Relaxed structures from a DFT study of these cases:
- tetrakis(dimethylamido)hafnium adsorbed on a full inhibitor layer of butanal (bound by butanal + H* → C4H9O*; 3.0 per nm²) on hydroxylated monoclinic ZrO2(-111), with 4.5 bridging OH per nm²
- the reaction [C4H8O]H* + Hf(NMe2)4 → [C4H8O]Hf(NMe2)3* + HNMe2 (Hf(NMe2)4 = tetrakis(dimethylamido)hafnium) at a full inhibitor layer of butanal (bound by butanal + H* → C4H9O*; 3.0 per nm²) on hydroxylated monoclinic ZrO2(-111), with 4.5 bridging OH per nm²
- the reaction O-H* + Hf(NMe2)4 → O-Hf(NMe2)3* + HNMe2 (Hf(NMe2)4 = tetrakis(dimethylamido)hafnium) at a full inhibitor layer of butanal (bound by butanal + H* → C4H9O*; 3.0 per nm²) on hydroxylated monoclinic ZrO2(-111), with 4.5 bridging OH per nm²
- tetrakis(dimethylamido)hafnium adsorbed on a full inhibitor layer of butanal (bound by butanal + H* → C4H9O*; 3.0 per nm²), less one molecule per cell, on hydroxylated monoclinic ZrO2(-111), with 4.5 bridging OH per nm²
- the reaction O-H* + Hf(NMe2)4 → O-Hf(NMe2)3* + HNMe2 (Hf(NMe2)4 = tetrakis(dimethylamido)hafnium) at a full inhibitor layer of butanal (bound by butanal + H* → C4H9O*; 3.0 per nm²), less one molecule per cell, on hydroxylated monoclinic ZrO2(-111), with 4.5 bridging OH per nm²
- the reaction [C4H8O]H* + Hf(NMe2)4 → [C4H8O]Hf(NMe2)3* + HNMe2 (Hf(NMe2)4 = tetrakis(dimethylamido)hafnium) at a full inhibitor layer of butanal (bound by butanal + H* → C4H9O*; 3.0 per nm²), less one molecule per cell, on hydroxylated monoclinic ZrO2(-111), with 4.5 bridging OH per nm²

They can include metastable forms and reference structures, such as a clean host or a free molecule. Learned potentials proposed many of the starting structures, and made any amorphous part.

A slab (C22H61HfN3O82Zr36), relaxed in r2SCAN+rVV10 with the first 45 atoms held:
205
Lattice="11.9703 0 0 -4.9808 11.1149 0 0 0 32.5" pbc="T T F"
H 0.136 2.003 6.001
H 6.455 5.707 6.001
H 0.808 9.414 6
H 7.439 2.711 6.131
H 1.79 6.416 6.131
H -3.862 10.115 6.135
O -0.314 2.757 6.399
O 6.005 6.461 6.4
O 0.357 10.167 6.4
O 7.946 3.331 6.665
O 2.297 7.037 6.664
O -3.355 10.739 6.665
O 10.665 0.424 7.316
O 5.014 4.129 7.315
O -0.636 7.834 7.316
O 4.149 0.677 7.63
O 8.146 0.699 7.563
Zr 9.684 2.355 7.648
O -1.501 4.382 7.631
O 2.496 4.404 7.561
Zr 4.033 6.059 7.648
O -3.155 8.109 7.562
O 4.819 8.087 7.63
Zr -1.617 9.764 7.648
Zr 3.741 2.632 8.046
Zr -1.91 6.337 8.046
Zr 4.411 10.042 8.046
Zr 6.226 0.108 8.101
Zr 0.575 3.813 8.1
Zr 6.894 7.518 8.101
O 1.751 2.014 8.175
O 8.07 5.719 8.178
O 2.42 9.424 8.178
Zr 0.501 0.4 8.405
Zr 6.821 4.106 8.405
Zr 1.17 7.811 8.405
O 5.89 2.14 8.743
O 0.24 5.845 8.743
O 6.559 9.55 8.743
O -0.659 2.231 9.026
O 5.661 5.936 9.027
O 0.01 9.641 9.027
O 8.57 3.07 9.241
O 2.919 6.775 9.241
O -2.731 10.48 9.241
O 3.792 3.027 9.986
O -1.847 6.735 9.98
O 4.476 10.437 9.985
O 6.672 0.187 10.308
O 1.037 3.885 10.311
O 7.349 7.6 10.307
O 0.25 0.32 10.539
O 6.561 4.024 10.539
O 0.914 7.724 10.544
Zr -0.086 5.733 10.846
Zr 5.539 2.042 10.867
Zr 6.226 9.442 10.853
O 4.235 0.461 11.033
O -1.397 4.166 11.025
O 4.916 7.878 11.035
Zr -0.264 2.333 11.14
Zr 0.403 9.744 11.148
Zr 6.052 6.033 11.157
Zr 8.619 3.55 11.256
Zr 2.969 7.252 11.263
Zr -2.682 10.952 11.272
O 9.763 1.737 11.435
O 4.104 5.44 11.44
O -1.552 9.142 11.441
Zr 8.423 0.172 11.57
Zr 2.79 3.863 11.603
Zr -2.881 7.576 11.572
O 1.785 1.857 11.911
O 8.134 5.575 11.855
O 2.481 9.283 11.861
O 7.311 1.993 12.051
O 1.655 5.694 12.083
O -4.002 9.404 12.089
O -1.138 6.588 12.427
O 4.502 2.888 12.453
O 5.225 10.339 12.452
O 0.495 10.256 13.147
O -0.169 2.864 13.179
O 6.159 6.563 13.158
O 8.993 3.659 13.447
O 3.322 7.374 13.455
O -2.344 11.061 13.506
O 8.112 0.084 13.674
O 2.465 3.777 13.727
O -3.199 7.458 13.698
O 6.544 3.919 14.018
Zr 7.872 5.459 13.995
Zr 2.201 9.195 14.002
Zr 1.548 1.779 14.055
O 0.893 7.619 14.16
O 0.254 0.199 14.343
Zr 7.702 2.1 14.32
Zr 2.081 5.808 14.36
Zr -1.078 6.998 14.36
Zr -3.562 9.46 14.385
Zr 5.231 10.752 14.391
Zr 4.566 3.333 14.454
O 5.742 1.493 14.616
Zr -1.234 3.601 14.683
O 0.124 5.225 14.705
Zr 5.061 7.318 14.693
O 6.439 8.903 14.746
Zr -0.57 11.017 14.712
O -1.478 8.983 14.828
O 9.772 1.648 14.876
O 4.139 5.348 14.868
O 3.977 9.208 15.093
O 3.283 1.765 15.188
O -2.339 5.43 15.151
O 6.721 6.178 15.73
O 1.145 10.059 15.684
O 0.419 2.644 15.764
O 7.656 2.716 16.281
H 5.86 4.67 16.347
O 2.244 6.63 16.273
H 7.182 6.685 16.406
H 0.994 9.465 16.425
O -3.412 9.786 16.442
O 5.545 3.758 16.546
H 4.027 8.305 16.831
O 4.358 7.39 16.906
O -1.369 10.817 16.897
H 0.13 0.338 17.028
H 3.168 0.559 17.008
H 10.054 2.147 17.011
H 5.108 10.569 16.986
H 1.806 2.118 17.137
C 0.73 2.371 17.109
H -1.733 8.848 17.119
H 8.583 0.363 17.234
H 6.105 1.017 17.21
C 6.675 3.063 17.171
H 3.63 5.554 17.343
C 3.18 6.55 17.254
C -2.34 9.751 17.267
C 9.578 0.173 17.64
C -0.077 1.206 17.659
H -0.495 5.96 17.715
C 10.394 1.457 17.782
C 6.115 1.853 17.912
O 0.543 3.509 17.896
H 7.081 3.796 17.889
H 1.023 8.182 17.85
H 6.725 9.115 17.888
H -2.216 6.183 18.056
H 2.471 9.15 18.134
H 5.079 2.057 18.202
C -1.205 6.317 18.47
C 1.861 8.332 18.54
H 0.333 0.967 18.646
C 2.651 7.032 18.595
H -1.036 7.395 18.606
H 4.482 10.759 18.591
H 10.173 1.931 18.74
C -2.66 9.917 18.745
H -3.299 7.875 18.921
H -3.065 10.919 18.922
H 7.988 1.768 18.959
H 2.007 6.243 18.998
C 6.884 9.063 18.965
C 6.942 1.521 19.157
H 6.917 0.443 19.344
H 3.495 7.125 19.286
C -3.615 8.853 19.293
H -1.706 9.862 19.279
H 3.07 3.135 19.405
H 6.276 8.246 19.363
H 6.518 9.994 19.403
N -1.025 5.605 19.722
Hf 0.22 4.017 19.753
H 3.946 4.596 19.869
C 1.326 8.725 19.911
H 0.712 9.627 19.861
H 6.444 3.343 20.237
C 3.232 3.838 20.23
H 0.713 7.918 20.326
C 6.468 2.261 20.4
H -3.492 8.809 20.38
H 9.049 6.034 20.558
H 2.142 8.914 20.613
H 5.456 1.949 20.668
H 9.384 3.185 20.67
N 1.985 4.419 20.668
C -1.848 6.11 20.795
H 9.602 1.443 20.893
N -0.59 2.598 20.978
H 3.726 3.29 21.045
H -1.639 7.169 21.005
C 9.963 2.434 21.215
H -0.07 0.577 21.344
H 7.115 2.068 21.258
H 1.253 1.747 21.519
H 2.813 6.182 21.503
C 0.183 1.595 21.681
H -1.67 5.541 21.712
C 2.164 5.334 21.772
H 1.203 5.747 22.091
H 9.718 2.534 22.284
H 2.619 4.833 22.639
H 0.002 1.629 22.766

A slab (C20H60HfN4O81Zr36), relaxed in r2SCAN+rVV10 with the first 45 atoms held:
202
Lattice="11.9703 0 0 -4.9808 11.1149 0 0 0 30" pbc="T T F"
H 0.136 2.003 6.001
H 6.455 5.707 6.001
H 0.808 9.414 6
H 7.439 2.711 6.131
H 1.79 6.416 6.131
H -3.862 10.115 6.135
O -0.314 2.757 6.399
O 6.005 6.461 6.4
O 0.357 10.167 6.4
O 7.946 3.331 6.665
O 2.297 7.037 6.664
O -3.355 10.739 6.665
O 10.665 0.424 7.316
O 5.014 4.129 7.315
O -0.636 7.834 7.316
O 4.149 0.677 7.63
O 8.146 0.699 7.563
Zr 9.684 2.355 7.648
O -1.501 4.382 7.631
O 2.496 4.404 7.561
Zr 4.033 6.059 7.648
O -3.155 8.109 7.562
O 4.819 8.087 7.63
Zr -1.617 9.764 7.648
Zr 3.741 2.632 8.046
Zr -1.91 6.337 8.046
Zr 4.411 10.042 8.046
Zr 6.226 0.108 8.101
Zr 0.575 3.813 8.1
Zr 6.894 7.518 8.101
O 1.751 2.014 8.175
O 8.07 5.719 8.178
O 2.42 9.424 8.178
Zr 0.501 0.4 8.405
Zr 6.821 4.106 8.405
Zr 1.17 7.811 8.405
O 5.89 2.14 8.743
O 0.24 5.845 8.743
O 6.559 9.55 8.743
O -0.659 2.231 9.026
O 5.661 5.936 9.027
O 0.01 9.641 9.027
O 8.57 3.07 9.241
O 2.919 6.775 9.241
O -2.731 10.48 9.241
O 3.792 3.019 9.982
O -1.852 6.71 9.975
O 4.463 10.434 10.006
O 6.688 0.184 10.318
O 1.026 3.877 10.307
O 7.343 7.6 10.313
O 0.248 0.322 10.543
O 6.559 4.008 10.542
O 0.928 7.733 10.546
Zr -0.082 5.722 10.83
Zr 5.559 2.027 10.867
Zr 6.195 9.467 10.897
O 4.239 0.467 11.042
O 4.911 7.876 11.044
O -1.391 4.165 11.106
Zr 6.052 6.027 11.134
Zr 0.415 9.756 11.135
Zr -0.265 2.329 11.172
Zr 8.614 3.515 11.266
Zr 2.975 7.245 11.261
Zr -2.684 10.953 11.256
O 9.75 1.732 11.401
O 4.099 5.435 11.42
O -1.554 9.152 11.4
Zr -2.885 7.593 11.543
Zr 8.471 0.162 11.644
Zr 2.79 3.851 11.585
O 1.788 1.863 11.895
O 8.135 5.545 11.851
O 2.505 9.286 11.895
O 7.309 1.971 12.092
O 1.65 5.676 12.071
O -4.005 9.414 12.095
O 4.504 2.903 12.435
O -1.097 6.65 12.382
O 5.257 10.36 12.527
O 6.136 6.533 13.132
O 0.537 10.275 13.127
O -0.256 2.656 13.234
O 3.289 7.328 13.448
O 8.95 3.585 13.515
O -2.418 11.059 13.472
O -3.236 7.451 13.629
O 2.42 3.725 13.732
O 8.219 0.15 13.812
Zr 1.502 1.726 14.029
Zr 7.828 5.462 13.96
Zr 2.202 9.18 14.003
O 6.528 3.9 14.128
Zr 2.091 5.759 14.339
Zr -1.068 7.018 14.291
O 0.938 7.612 14.325
Zr 7.651 2.1 14.427
Zr 4.52 3.284 14.428
Zr -3.568 9.398 14.362
O 5.71 1.475 14.545
O -1.448 9.019 14.546
O 0.298 0.139 14.649
O 0.111 5.188 14.597
Zr 5.248 10.717 14.64
Zr 5.05 7.277 14.679
O 6.431 8.859 14.729
Zr -0.6 10.995 14.669
Zr -1.294 3.701 14.757
O 4.145 5.31 14.798
O -2.358 5.531 15.009
O 3.966 9.109 15.064
O 3.271 1.703 15.162
O 9.814 1.772 15.343
O 6.724 6.204 15.722
O 1.136 10.081 15.662
O 0.396 2.586 15.796
H 0.976 3.19 16.273
H 7.245 6.806 16.271
O 7.397 2.518 16.427
H 5.714 4.566 16.407
O 2.116 6.051 16.386
H 0.921 9.528 16.418
O -3.225 8.967 16.456
O 5.343 3.674 16.577
H -1.279 8.319 16.603
O 4.134 7.145 16.818
O -1.35 10.316 16.808
H 3.747 8.03 16.91
H 8.158 0.385 17.021
H 1.598 0.716 17.002
N 5.186 10.827 16.999
N -1.511 3.997 17.146
H 8.371 4.287 17.108
C -2.026 8.99 17.064
H 3.342 9.764 17.148
H 4.982 1.293 17.292
C 6.383 2.902 17.256
H -0.398 5.798 17.3
H 9.31 5.764 17.289
C 3.126 6.168 17.284
H -1.815 10.975 17.339
Hf 10.778 1.82 17.436
H 3.712 5.248 17.374
H 5.672 8.805 17.429
H 7.033 9.899 17.404
H 2.478 2.149 17.544
H 0.576 4.368 17.547
C 3.797 10.713 17.455
C 9.253 4.708 17.575
C -0.415 4.783 17.723
C 5.986 9.823 17.688
C 1.81 1.336 17.876
C 5.706 1.747 17.974
H 6.766 3.614 18.005
H 6.471 0.993 18.168
H 1.989 7.534 18.447
N 0.591 1.792 18.472
H 7.405 7.673 18.531
H 3.732 10.789 18.547
H 2.383 0.745 18.614
C 2.617 6.652 18.635
H -1.838 7.594 18.642
C -1.98 8.679 18.566
H 9.152 4.668 18.668
H -0.539 4.879 18.812
H 5.894 9.916 18.777
H 8.14 2.853 18.925
H -1.051 9.12 18.94
H 1.945 5.875 19.018
H 4.13 2.721 19.082
H 5.216 5.529 19.075
H -3.646 9.978 19.076
N 9.866 1.729 19.297
C 5.044 2.156 19.285
H 4.289 7.827 19.322
C -3.173 9.064 19.442
H 1.593 3.331 19.512
C 7.769 7.942 19.524
H 4.126 0.221 19.673
C 8.596 2.27 19.715
C 0.895 2.497 19.7
C 3.698 6.972 19.664
H 5.709 2.843 19.82
H 7.888 1.47 19.992
C 4.626 5.798 19.954
H 8.216 7.047 19.966
H 11.33 0.46 20.141
H 6.907 8.222 20.133
C 4.745 0.963 20.183
H -0.007 2.908 20.15
H 4.058 4.914 20.255
C 10.355 0.884 20.373
H 1.384 1.837 20.434
H -2.81 9.291 20.449
H 5.671 0.462 20.478
H 9.658 0.052 20.575
H 8.698 2.917 20.603
H 3.209 7.289 20.591
H 5.325 6.036 20.758
H 4.22 1.262 21.092
H 10.44 1.449 21.315

A slab (C20H60HfN4O81Zr36), relaxed in r2SCAN+rVV10 with the first 45 atoms held:
202
Lattice="11.9703 0 0 -4.9808 11.1149 0 0 0 30" pbc="T T F"
H 0.136 2.003 6.001
H 6.455 5.707 6.001
H 0.808 9.414 6
H 7.439 2.711 6.131
H 1.79 6.416 6.131
H -3.862 10.115 6.135
O -0.314 2.757 6.399
O 6.005 6.461 6.4
O 0.357 10.167 6.4
O 7.946 3.331 6.665
O 2.297 7.037 6.664
O -3.355 10.739 6.665
O 10.665 0.424 7.316
O 5.014 4.129 7.315
O -0.636 7.834 7.316
O 4.149 0.677 7.63
O 8.146 0.699 7.563
Zr 9.684 2.355 7.648
O -1.501 4.382 7.631
O 2.496 4.404 7.561
Zr 4.033 6.059 7.648
O -3.155 8.109 7.562
O 4.819 8.087 7.63
Zr -1.617 9.764 7.648
Zr 3.741 2.632 8.046
Zr -1.91 6.337 8.046
Zr 4.411 10.042 8.046
Zr 6.226 0.108 8.101
Zr 0.575 3.813 8.1
Zr 6.894 7.518 8.101
O 1.751 2.014 8.175
O 8.07 5.719 8.178
O 2.42 9.424 8.178
Zr 0.501 0.4 8.405
Zr 6.821 4.106 8.405
Zr 1.17 7.811 8.405
O 5.89 2.14 8.743
O 0.24 5.845 8.743
O 6.559 9.55 8.743
O -0.659 2.231 9.026
O 5.661 5.936 9.027
O 0.01 9.641 9.027
O 8.57 3.07 9.241
O 2.919 6.775 9.241
O -2.731 10.48 9.241
O 3.792 3.016 9.983
O -1.851 6.708 9.976
O 4.462 10.432 10.005
O 6.687 0.183 10.321
O 1.028 3.878 10.31
O 7.341 7.596 10.311
O 0.247 0.324 10.542
O 6.561 4.009 10.543
O 0.929 7.735 10.546
Zr -0.081 5.725 10.835
Zr 5.558 2.029 10.868
Zr 6.196 9.467 10.896
O 4.242 0.466 11.044
O 4.912 7.877 11.047
O -1.391 4.167 11.099
Zr 6.054 6.028 11.135
Zr 0.415 9.756 11.141
Zr -0.263 2.331 11.171
Zr 8.617 3.518 11.265
Zr 2.974 7.245 11.261
Zr -2.683 10.949 11.251
O 9.751 1.734 11.403
O 4.098 5.437 11.416
O -1.556 9.151 11.401
Zr -2.883 7.589 11.542
Zr 8.472 0.16 11.64
Zr 2.793 3.854 11.587
O 1.798 1.856 11.893
O 8.139 5.546 11.856
O 2.497 9.287 11.903
O 7.309 1.97 12.091
O 1.652 5.681 12.072
O -4.005 9.413 12.078
O 4.51 2.912 12.44
O -1.089 6.662 12.39
O 5.251 10.366 12.525
O 6.136 6.524 13.136
O 0.506 10.239 13.145
O -0.231 2.684 13.226
O 8.951 3.586 13.512
O 3.284 7.329 13.45
O -2.4 11.04 13.476
O -3.225 7.457 13.628
O 2.426 3.732 13.728
O 8.2 0.131 13.806
Zr 1.511 1.724 14.017
Zr 7.83 5.464 13.968
Zr 2.187 9.178 14.007
O 6.533 3.898 14.135
Zr 2.092 5.756 14.343
Zr -1.071 7.014 14.31
Zr 7.649 2.09 14.405
Zr 4.53 3.288 14.437
O 0.939 7.605 14.355
Zr -3.58 9.405 14.351
O 5.702 1.454 14.536
O 0.287 0.159 14.597
O 0.116 5.179 14.59
Zr 5.245 10.716 14.637
Zr 5.049 7.278 14.682
O 6.407 8.871 14.681
O -1.453 8.995 14.683
Zr -0.619 10.996 14.697
Zr -1.294 3.683 14.751
O 4.154 5.308 14.802
O -2.356 5.523 15.019
O 3.949 9.101 15.086
O 3.265 1.725 15.156
O 9.87 1.755 15.31
O 6.731 6.229 15.724
O 1.067 10.04 15.718
O 0.447 2.6 15.813
H 0.994 3.298 16.196
H 7.247 6.837 16.272
H 0.804 9.335 16.32
H 3.223 10.992 16.271
O 7.404 2.461 16.377
O 2.127 6.033 16.395
O -3.408 9.063 16.402
H 5.771 4.528 16.458
O 5.386 3.642 16.622
O 4.111 7.177 16.817
H 3.663 8.04 16.803
O -1.703 10.604 16.774
H 8.448 4.071 16.998
H -1.499 8.597 16.983
N 5.243 10.874 17.007
H 2.677 0.2 17.051
H 2.346 2.451 17.137
N -1.434 3.949 17.137
H -0.441 5.829 17.087
C -2.322 9.307 17.169
C 3.778 10.906 17.204
C 6.439 2.831 17.26
H 9.244 5.608 17.323
C 3.14 6.166 17.287
Hf 10.979 1.774 17.406
H 3.755 5.263 17.36
H 4.822 1.433 17.464
H 0.612 4.497 17.507
C 9.257 4.537 17.544
H 6.941 9.748 17.466
C -0.405 4.868 17.623
H 5.447 8.852 17.635
H 3.428 9.98 17.677
H 8.431 0.635 17.809
C 5.909 9.832 17.793
H 6.4 0.784 17.852
C 5.764 1.663 17.967
H 6.876 3.505 18.014
C 2.126 2.296 18.191
N 0.847 1.649 18.441
H 1.982 7.491 18.479
H 7.862 7.777 18.541
H 2.951 1.687 18.587
H 9.08 4.411 18.617
C 2.627 6.618 18.647
C -2.652 9.352 18.647
H 2.206 3.266 18.715
H -0.545 5.102 18.688
H -3.366 10.163 18.811
H 5.893 10.03 18.874
H 1.974 5.821 19.019
H -2.502 7.234 18.994
H 5.238 5.511 19.07
C -3.233 8.036 19.147
H -1.74 9.59 19.203
N 9.992 1.784 19.261
H 4.285 7.804 19.35
C 5.536 1.948 19.448
H 4.167 10.959 19.522
H 4.794 2.745 19.561
H -1.114 3.66 19.721
C 3.706 6.936 19.679
H 4.163 0.318 19.848
C 0.877 1.264 19.85
H 6.468 2.338 19.874
C 4.65 5.771 19.953
H 0.006 0.675 20.129
H 1.775 0.672 20.077
C 9.323 0.77 20.057
H 0.875 11.036 20.134
C 5.107 0.714 20.226
C 10.222 2.898 20.167
H 4.091 4.879 20.252
H 8.35 1.129 20.429
H 0.922 2.146 20.507
H 9.277 3.373 20.476
H 3.213 7.232 20.611
C -3.627 8.104 20.616
H 5.348 6.011 20.757
H 7.577 8.867 20.778
H 9.918 0.52 20.952
H 7.945 7.149 20.965
H 10.714 2.562 21.091
H -2.77 8.359 21.244
H 4.975 0.932 21.287

A slab (C12H36O81Zr36), relaxed in r2SCAN+rVV10 with the first 45 atoms held:
165
Lattice="11.9703 0 0 -4.9808 11.1149 0 0 0 27.5" pbc="T T F"
H 0.136 2.003 6.001
H 6.455 5.707 6.001
H 0.808 9.414 6
H 7.439 2.711 6.131
H 1.79 6.416 6.131
H -3.862 10.115 6.135
O -0.314 2.757 6.399
O 6.005 6.461 6.4
O 0.357 10.167 6.4
O 7.946 3.331 6.665
O 2.297 7.037 6.664
O -3.355 10.739 6.665
O 10.665 0.424 7.316
O 5.014 4.129 7.315
O -0.636 7.834 7.316
O 4.149 0.677 7.63
O 8.146 0.699 7.563
Zr 9.684 2.355 7.648
O -1.501 4.382 7.631
O 2.496 4.404 7.561
Zr 4.033 6.059 7.648
O -3.155 8.109 7.562
O 4.819 8.087 7.63
Zr -1.617 9.764 7.647
Zr 3.741 2.632 8.046
Zr -1.91 6.337 8.046
Zr 4.411 10.042 8.046
Zr 6.226 0.108 8.101
Zr 0.575 3.813 8.1
Zr 6.894 7.518 8.101
O 1.751 2.014 8.175
O 8.07 5.719 8.178
O 2.42 9.424 8.178
Zr 0.501 0.4 8.405
Zr 6.821 4.106 8.405
Zr 1.17 7.811 8.405
O 5.89 2.14 8.743
O 0.24 5.845 8.743
O 6.559 9.55 8.743
O -0.659 2.231 9.026
O 5.661 5.936 9.027
O 0.01 9.641 9.027
O 8.57 3.07 9.241
O 2.919 6.775 9.241
O -2.731 10.48 9.241
O 3.793 3.032 9.986
O -1.845 6.735 9.983
O 4.475 10.436 9.983
O 6.672 0.183 10.306
O 1.038 3.888 10.312
O 7.349 7.599 10.308
O 0.249 0.319 10.539
O 6.562 4.025 10.539
O 0.916 7.726 10.543
Zr -0.085 5.732 10.848
Zr 5.539 2.042 10.867
Zr 6.225 9.442 10.853
O 4.239 0.46 11.031
O -1.4 4.169 11.016
O 4.915 7.877 11.034
Zr -0.263 2.331 11.137
Zr 6.054 6.034 11.158
Zr 0.403 9.744 11.152
Zr 8.619 3.549 11.253
Zr 2.97 7.253 11.265
Zr -2.679 10.955 11.269
O 9.761 1.735 11.433
O 4.104 5.443 11.447
O -1.55 9.143 11.443
Zr 8.424 0.17 11.566
Zr 2.789 3.864 11.604
Zr -2.876 7.574 11.573
O 1.794 1.859 11.902
O 8.137 5.574 11.859
O 2.476 9.282 11.872
O 7.308 1.988 12.048
O 1.658 5.7 12.086
O -3.997 9.404 12.079
O -1.121 6.598 12.439
O 5.208 10.325 12.448
O 4.497 2.882 12.456
O -0.179 2.867 13.152
O 6.163 6.57 13.159
O 0.492 10.249 13.161
O 8.99 3.646 13.436
O 3.322 7.389 13.478
O -2.324 11.059 13.502
O 8.124 0.092 13.68
O 2.458 3.779 13.731
O -3.19 7.462 13.696
Zr 1.546 1.78 14.044
O 6.54 3.919 13.996
Zr 7.868 5.456 13.995
Zr 2.203 9.207 14.015
O 0.237 0.223 14.231
O 0.907 7.619 14.226
Zr 7.71 2.099 14.317
Zr 2.088 5.804 14.368
Zr -1.078 6.996 14.378
Zr -3.561 9.474 14.356
Zr 5.24 10.761 14.386
Zr 4.578 3.332 14.452
O 5.758 1.484 14.635
Zr -1.245 3.584 14.671
O 0.13 5.206 14.73
Zr 5.073 7.333 14.696
O 6.438 8.917 14.715
Zr -0.575 11.014 14.732
O 9.797 1.645 14.931
O 4.152 5.346 14.853
O -1.489 8.978 14.885
O -2.337 5.43 15.138
O 3.978 9.229 15.127
O 3.29 1.78 15.181
O 0.417 2.632 15.748
O 6.721 6.196 15.729
O 1.116 10.024 15.72
O 7.722 2.812 16.224
H 0.944 3.255 16.26
O -3.473 9.986 16.343
H 5.825 4.663 16.381
O 2.203 6.425 16.355
H 7.198 6.686 16.406
H 0.866 9.343 16.353
O 5.571 3.733 16.575
H 3.902 8.235 16.827
H 3.138 0.709 16.908
O 4.287 7.34 16.876
O -1.435 10.939 16.93
H 5.986 1.143 17.225
C 6.777 3.116 17.159
H 3.724 5.455 17.326
C 3.199 6.415 17.279
H -1.943 9.023 17.304
C -2.498 9.972 17.281
H 7.167 3.888 17.843
C 6.359 1.885 17.935
H 7.063 9.282 18.311
H 7.283 1.471 18.351
H 2.149 7.797 18.504
H 1.479 0.196 18.602
H 4.386 2.404 18.618
C 2.7 6.858 18.645
C -3.058 10.308 18.65
C 5.353 2.126 19.05
H 5.185 5.497 19.049
H 1.965 6.114 18.969
H -3.671 8.292 19.07
C -4.118 9.294 19.069
H 4.902 0.033 19.326
H 4.448 7.849 19.41
H -2.247 10.332 19.382
H 5.673 2.98 19.658
C 3.786 7.03 19.704
C 5.198 0.893 19.931
C 4.611 5.77 19.937
H 3.971 4.918 20.185
H 6.142 0.643 20.422
C 7.264 9.594 20.44
H 6.788 10.578 20.452
H 3.312 7.338 20.641
H 4.443 1.038 20.707
H 6.51 8.856 20.722
H 5.317 5.906 20.759
H -3.932 9.593 21.212

A slab (C12H36O81Zr36), relaxed in r2SCAN+rVV10 with the first 45 atoms held:
165
Lattice="11.9703 0 0 -4.9808 11.1149 0 0 0 27.5" pbc="T T F"
H 0.136 2.003 6.001
H 6.455 5.707 6.001
H 0.808 9.414 6
H 7.439 2.711 6.131
H 1.79 6.416 6.131
H -3.862 10.115 6.135
O -0.314 2.757 6.399
O 6.005 6.461 6.4
O 0.357 10.167 6.4
O 7.946 3.331 6.665
O 2.297 7.037 6.664
O -3.355 10.739 6.665
O 10.665 0.424 7.316
O 5.014 4.129 7.315
O -0.636 7.834 7.316
O 4.149 0.677 7.63
O 8.146 0.699 7.563
Zr 9.684 2.355 7.648
O -1.501 4.382 7.631
O 2.496 4.404 7.561
Zr 4.033 6.059 7.648
O -3.155 8.109 7.562
O 4.819 8.087 7.63
Zr -1.617 9.764 7.647
Zr 3.741 2.632 8.046
Zr -1.91 6.337 8.046
Zr 4.411 10.042 8.046
Zr 6.226 0.108 8.101
Zr 0.575 3.813 8.1
Zr 6.894 7.518 8.101
O 1.751 2.014 8.175
O 8.07 5.719 8.178
O 2.42 9.424 8.178
Zr 0.501 0.4 8.405
Zr 6.821 4.106 8.405
Zr 1.17 7.811 8.405
O 5.89 2.14 8.743
O 0.24 5.845 8.743
O 6.559 9.55 8.743
O -0.659 2.231 9.026
O 5.661 5.936 9.027
O 0.01 9.641 9.027
O 8.57 3.07 9.241
O 2.919 6.775 9.241
O -2.731 10.48 9.241
O 3.792 3.025 9.987
O -1.845 6.731 9.982
O 4.47 10.427 9.989
O 6.674 0.181 10.308
O 1.038 3.885 10.314
O 7.346 7.598 10.308
O 0.249 0.318 10.537
O 6.561 4.022 10.54
O 0.919 7.729 10.543
Zr -0.085 5.732 10.848
Zr 5.541 2.038 10.867
Zr 6.222 9.445 10.859
O 4.239 0.458 11.038
O -1.396 4.169 11.03
Zr -0.263 2.328 11.133
O 4.916 7.881 11.052
Zr 6.055 6.031 11.157
Zr 0.405 9.745 11.153
Zr 8.617 3.544 11.254
Zr 2.969 7.253 11.265
Zr -2.68 10.947 11.267
O 9.755 1.737 11.413
O 4.099 5.443 11.437
O -1.551 9.14 11.434
Zr 8.429 0.172 11.577
Zr 2.792 3.863 11.603
Zr -2.877 7.572 11.569
O 1.793 1.849 11.906
O 8.139 5.57 11.857
O 2.477 9.283 11.885
O 7.307 1.983 12.053
O 1.657 5.701 12.084
O -3.999 9.401 12.078
O -1.113 6.608 12.433
O 4.502 2.887 12.455
O 5.237 10.374 12.46
O -0.196 2.81 13.159
O 6.149 6.529 13.156
O 0.485 10.246 13.162
O 8.982 3.634 13.437
O 3.314 7.387 13.484
O -2.352 11.039 13.507
O 8.123 0.087 13.693
O 2.448 3.771 13.724
O -3.193 7.446 13.687
Zr 1.541 1.77 14.042
O 6.543 3.903 14.023
Zr 7.863 5.447 13.995
Zr 2.196 9.21 14.025
Zr 7.703 2.09 14.335
O 0.912 7.617 14.259
O 0.271 0.201 14.426
Zr 2.086 5.794 14.363
Zr -1.078 6.986 14.374
Zr -3.563 9.432 14.372
Zr 5.242 10.749 14.418
Zr 4.574 3.322 14.453
O 5.751 1.467 14.635
O 6.41 8.889 14.614
Zr -1.254 3.575 14.669
O 0.123 5.195 14.692
Zr 5.065 7.32 14.693
Zr -0.596 10.999 14.729
O 4.15 5.332 14.842
O 9.794 1.648 14.946
O -1.467 8.972 14.855
O -2.339 5.419 15.135
O 3.97 9.228 15.144
O 3.285 1.778 15.168
O 6.731 6.213 15.726
O 1.075 10.015 15.746
O 0.433 2.677 15.754
H 0.95 3.361 16.195
O 7.701 2.765 16.258
H 0.796 9.276 16.299
H 5.847 4.649 16.39
O 2.18 6.338 16.369
H 7.23 6.754 16.35
O -3.589 9.39 16.413
O 5.565 3.727 16.578
H 2.784 0.617 16.839
H 3.852 8.197 16.84
O -1.789 10.855 16.769
O 4.248 7.306 16.866
H 6.276 10.14 16.971
H 5.92 1.107 17.173
C 6.741 3.07 17.177
H 3.74 5.406 17.312
C 3.19 6.353 17.279
C -2.7 9.818 17.335
H 0.85 0.985 17.383
H 10.44 0.545 17.461
H -1.989 9.031 17.624
C 6.141 10.865 17.779
C 6.27 1.832 17.914
H 7.13 3.816 17.889
C 0.502 0.333 18.192
H 7.166 1.394 18.366
H 4.286 2.409 18.507
H 2.139 7.711 18.527
H 5.67 10.33 18.609
C -3.41 10.407 18.55
C 2.693 6.773 18.652
C 5.214 2.071 18.981
H 5.187 5.411 19.04
H 1.961 6.02 18.963
H 0.354 0.992 19.052
H -3.872 9.571 19.086
H -2.657 10.835 19.217
H -0.307 11.099 19.154
H 4.441 7.752 19.436
H 5.533 2.886 19.64
C 3.778 6.927 19.713
C 4.962 0.814 19.803
C 4.602 5.663 19.926
H 3.959 4.807 20.146
H 5.866 0.514 20.34
H 4.17 0.961 20.54
H 3.302 7.217 20.654
H 5.297 5.781 20.76
